Relaxed structures: R-3m TlBiTe2(10-14) on F-43m SiC(110)

1 cell of TlBiTe2(10-14) on 3 of SiC(110), with [1-210] along [001]; the film is strained by −1.8% and −4.0% in the plane and +0.3% along its normal. The learned potential PET-MAD placed the film on the substrate, for up to three pairs of terminations. DFT then relaxed up to 6 Å on each side of the interface, with the rest of the substrate held and the rest of the film rigid, and the same atoms of each slab alone.

The interface (7 Bi, 36 C, 36 Si, 14 Te and 7 Tl atoms), relaxed in r2SCAN+rVV10:
100
Lattice="0 4.3503 0 -9.2285 0 0 0 0 53.76" pbc="T T F"
C -6.155 1.129 7.334
C -3.079 1.129 7.334
C -0.002 1.129 7.334
Si -7.694 1.952 7.571
Si -4.618 1.952 7.571
Si -1.542 1.952 7.571
Si -6.154 0.003 8.803
Si -3.077 0.003 8.803
Si -0.001 0.003 8.803
C -7.692 3.291 8.841
C -4.616 3.291 8.841
C -1.54 3.291 8.841
C -6.154 1.085 10.385
C -3.078 1.085 10.385
C -0.002 1.085 10.385
Si -7.692 2.173 10.412
Si -4.616 2.173 10.412
Si -1.539 2.173 10.412
Si -6.153 0.003 11.926
Si -3.077 0.003 11.926
Si -0.001 0.003 11.926
C -7.692 3.267 11.93
C -4.616 3.267 11.93
C -1.54 3.267 11.93
C -6.152 1.088 13.464
C -3.076 1.088 13.464
C 0 1.088 13.464
Si -7.69 2.175 13.464
Si -4.614 2.175 13.464
Si -1.538 2.175 13.464
Si -6.152 0 15.003
Si -3.076 0 15.003
Si 0 0 15.003
C -7.69 3.263 15.003
C -4.614 3.263 15.003
C -1.538 3.263 15.003
C -6.152 1.088 16.541
C -3.076 1.088 16.541
C 0 1.088 16.541
Si -7.69 2.175 16.541
Si -4.614 2.175 16.541
Si -1.538 2.175 16.541
Si -6.152 0 18.079
Si -3.076 0 18.079
Si 0 0 18.079
C -7.69 3.263 18.079
C -4.614 3.263 18.079
C -1.538 3.263 18.079
C -9.221 1.085 19.635
C -6.159 1.085 19.635
C -3.076 1.094 19.588
Si -7.69 2.18 19.636
Si -4.621 2.174 19.61
Si -1.53 2.174 19.61
C -4.623 3.268 21.133
C -1.528 3.268 21.132
Si -3.076 4.345 21.101
C -7.69 3.249 21.201
Si -9.224 4.348 21.185
Si -6.156 4.347 21.184
C -3.076 1.124 22.568
Si -4.595 2.186 22.674
Si -1.555 2.185 22.672
C -6.134 1.088 22.771
C -0.017 1.087 22.771
Si -7.691 2.16 22.777
Si -3.075 0.06 24.066
C -4.524 3.273 24.171
C -1.628 3.271 24.166
Si -6.085 4.231 24.241
C -7.689 3.308 24.269
Si -0.068 4.238 24.254
Bi -3.054 2.138 25.868
Tl -7.667 2.589 26.511
Te -5.665 0.562 26.805
Te -0.451 0.582 26.779
Te -3.48 2.64 29.883
Tl -1.108 0.453 30.133
Bi -5.61 0.454 30.199
Te -7.878 2.642 30.172
Te -5.667 0.468 33.178
Bi -7.866 2.644 33.291
Tl -3.253 2.645 33.293
Te -0.839 0.466 33.397
Te -7.814 2.643 36.446
Tl -5.401 0.47 36.561
Bi -0.785 0.469 36.558
Te -2.986 2.642 36.665
Te -0.732 0.468 39.714
Tl -7.548 2.645 39.829
Bi -2.932 2.644 39.826
Te -5.133 0.466 39.933
Te -2.818 2.638 43.023
Bi -4.978 0.464 43.175
Tl -0.429 0.461 43.154
Te -7.237 2.636 43.157
Bi -7.351 2.638 46.128
Te -5.048 0.464 46.221
Tl -2.635 2.636 46.405
Te -0.209 0.465 46.49

The strained slab of R-3m TlBiTe2(10-14) alone (7 Bi, 14 Te and 7 Tl atoms), relaxed in r2SCAN+rVV10:
28
Lattice="0 4.3503 0 -9.2285 0 0 0 0 33.6" pbc="T T F"
Te -1.369 0.427 6.831
Tl -8.189 2.603 7.026
Te -5.734 0.427 7.15
Bi -3.461 2.603 7.304
Tl -1.122 0.428 10.127
Bi -5.81 0.429 10.197
Te -3.539 2.604 10.259
Te -7.97 2.604 10.375
Te -5.666 0.43 13.43
Bi -7.866 2.606 13.542
Tl -3.253 2.607 13.545
Te -0.839 0.428 13.649
Te -7.813 2.606 16.698
Tl -5.4 0.432 16.813
Bi -0.785 0.431 16.81
Te -2.986 2.604 16.917
Te -0.732 0.43 19.965
Tl -7.547 2.607 20.081
Bi -2.932 2.606 20.078
Te -5.133 0.428 20.185
Te -2.818 2.6 23.274
Bi -4.977 0.426 23.426
Tl -0.429 0.424 23.406
Te -7.237 2.598 23.409
Bi -7.351 2.6 26.38
Te -5.047 0.426 26.473
Te -0.209 0.427 26.742
Tl -2.635 2.598 26.657
